Relaxed structures from a DFT study of the aqueous cleavage of the Si-Si bond of SiH2(OH)-SiH2OH (a cluster model of silicon) by OH⁻; 3 further explicit waters

They can include metastable forms and fragments. Learned potentials proposed many of the starting structures.

The reactants' complex (13 H, 6 O and 2 Si atoms, charge -1, singlet), relaxed in B3LYP-D4 in a continuum of water:
21
pbc="F F F"
O -0.927 -0.383 0.547
Si 0.328 -0.757 1.501
Si 2.313 0.363 0.875
O 2.75 0.106 -0.713
O -0.846 1.93 -0.717
O -0.939 -1.567 -1.815
O -3.41 -0.47 1.442
O 0.755 0.525 -2.493
H -0.896 1.08 -0.178
H 0.619 -2.229 1.494
H 0.081 -0.416 2.942
H 2.184 1.833 1.131
H 3.477 -0.102 1.683
H 2.042 0.247 -1.4
H -0.389 2.566 -0.147
H -0.957 -1.168 -0.889
H -0.55 -2.447 -1.704
H -3.627 0.441 1.689
H -2.461 -0.427 1.116
H 0.219 -0.298 -2.402
H 0.233 1.173 -1.962

The products' complex (13 H, 6 O and 2 Si atoms, charge -1, singlet), relaxed in B3LYP-D4 in a continuum of water:
21
pbc="F F F"
O -1.797 1.851 1.39
Si -2.014 1.592 -0.223
Si 0.891 -2.07 -1.845
O 0.476 -0.998 -0.711
O -1.882 0.023 -0.667
O 1.886 1.183 -0.231
O 0.662 1.178 2.257
O 0.393 -1.555 1.871
H 0.413 -1.407 0.877
H -1.032 2.408 -0.986
H -3.4 2.021 -0.513
H 1.215 -3.413 -1.273
H -0.199 -2.29 -2.845
H 0.553 0.197 2.276
H 2.096 -1.642 -2.621
H 1.367 0.356 -0.475
H -0.948 -0.392 -0.707
H -0.892 1.644 1.761
H 1.172 1.317 1.422
H -0.5 -1.88 2.058
H 1.541 1.876 -0.814

An intermediate (13 H, 6 O and 2 Si atoms, charge -1, singlet), relaxed in B3LYP-D4 in a continuum of water:
21
pbc="F F F"
O 1.043 -3.145 0.276
Si 0.302 -1.572 0.832
Si -0.009 -1.064 -1.445
O -0.669 0.417 -1.897
O -2.485 1.105 -0.006
O -0.536 0.032 1.406
O 1.087 2.568 -1.499
O 1.14 2.115 1.253
H 1.933 -3.037 -0.091
H 1.551 -1.149 1.54
H -0.723 -2.356 1.583
H -0.836 -2.148 -2.064
H 1.298 -1.112 -2.162
H -1.42 0.721 -1.324
H -1.823 0.681 0.62
H 0.524 1.329 1.32
H -0.751 -0.008 2.35
H 1.168 2.466 -0.523
H 0.476 1.84 -1.745
H 1.999 1.783 1.556
H -3.268 0.535 0.021

An intermediate (13 H, 6 O and 2 Si atoms, charge -1, singlet), relaxed in B3LYP-D4 in a continuum of water:
21
pbc="F F F"
O 0.993 1.263 -1.915
Si -0.604 1.042 -2.241
Si -1.57 -0.006 1.644
O 0.133 0.144 2.104
O 0.445 -2.508 -1.435
O 1.769 -1.819 0.955
O -1.225 -0.318 -1.543
O 1.615 1.84 0.624
H 1.243 1.497 -0.978
H -1.381 2.219 -1.777
H -0.705 0.868 -3.705
H -2.021 -1.089 2.624
H -2.17 1.165 2.422
H 1.191 -1.14 1.369
H 0.321 0.229 3.051
H 1.302 -2.076 0.13
H -0.2 -1.766 -1.52
H -1.453 -0.234 -0.534
H -0.1 -3.303 -1.338
H 1.065 1.249 1.206
H 1.351 2.743 0.858
